Relaxed surfaces of Rb2SrSe2O6 (R-3m)

Miller indices refer to the conventional cell with roughly a = 6.2 Å, c = 23.1 Å. A slab's termination, or an adsorbate's site, needn't be the most stable one. Unless it was free, the lattice is the bulk crystal's, which may come from another functional.

A (0001) slab (12 O, 4 Rb, 4 Se and 2 Sr atoms), relaxed in r2SCAN+rVV10:
22
Lattice="6.1775 0 0 -3.0888 5.3499 0 0 0 28.2675" pbc="T T F"
Se 0 0 7.943
O 1.318 0.761 8.688
O 4.859 0.761 8.688
Rb 0 3.567 8.723
O 3.089 3.828 8.688
Sr 3.089 1.783 10.043
Rb 0 0 11.382
O -1.32 2.805 11.404
O 1.32 2.805 11.404
O 0 5.09 11.404
Se 0 3.567 12.148
Se 0 3.567 16.119
Rb 3.089 1.783 16.885
O 0 2.043 16.864
O -1.32 4.329 16.864
O 1.32 4.329 16.864
Sr 0 0 18.225
Rb 0 3.567 19.545
O 1.77 1.022 19.579
O 4.407 1.022 19.579
O 3.089 3.306 19.579
Se 3.089 1.783 20.325

A (0001) slab (18 O, 6 Rb, 6 Se and 3 Sr atoms), relaxed in r2SCAN+rVV10 with the first 11 atoms held:
33
Lattice="6.1775 0 0 -3.0888 5.3499 0 0 0 36.4344" pbc="T T F"
Se 0 3.567 16.117
Rb 3.089 1.783 16.88
O 0 2.043 16.861
O -1.32 4.329 16.861
O 1.32 4.329 16.861
Sr 0 0 18.217
O 1.769 1.021 19.573
O 4.408 1.021 19.573
O 3.089 3.307 19.573
Rb 0 3.567 19.554
Se 3.089 1.783 20.317
Se 0 0 7.943
O 1.318 0.761 8.688
O 4.859 0.761 8.688
Rb 0 3.567 8.723
O 3.089 3.828 8.688
Sr 3.089 1.783 10.043
Rb 0 0 11.382
O -1.32 2.805 11.404
O 1.32 2.805 11.404
O 0 5.09 11.404
Se 0 3.567 12.148
Se 3.089 1.783 24.286
O 3.089 0.259 25.03
O 1.769 2.545 25.03
O 4.408 2.545 25.03
Rb 0 0 25.052
Sr 0 3.567 26.392
O 0 1.522 27.746
Rb 3.089 1.783 27.712
O -1.77 4.589 27.746
O 1.77 4.589 27.746
Se 0 0 28.491
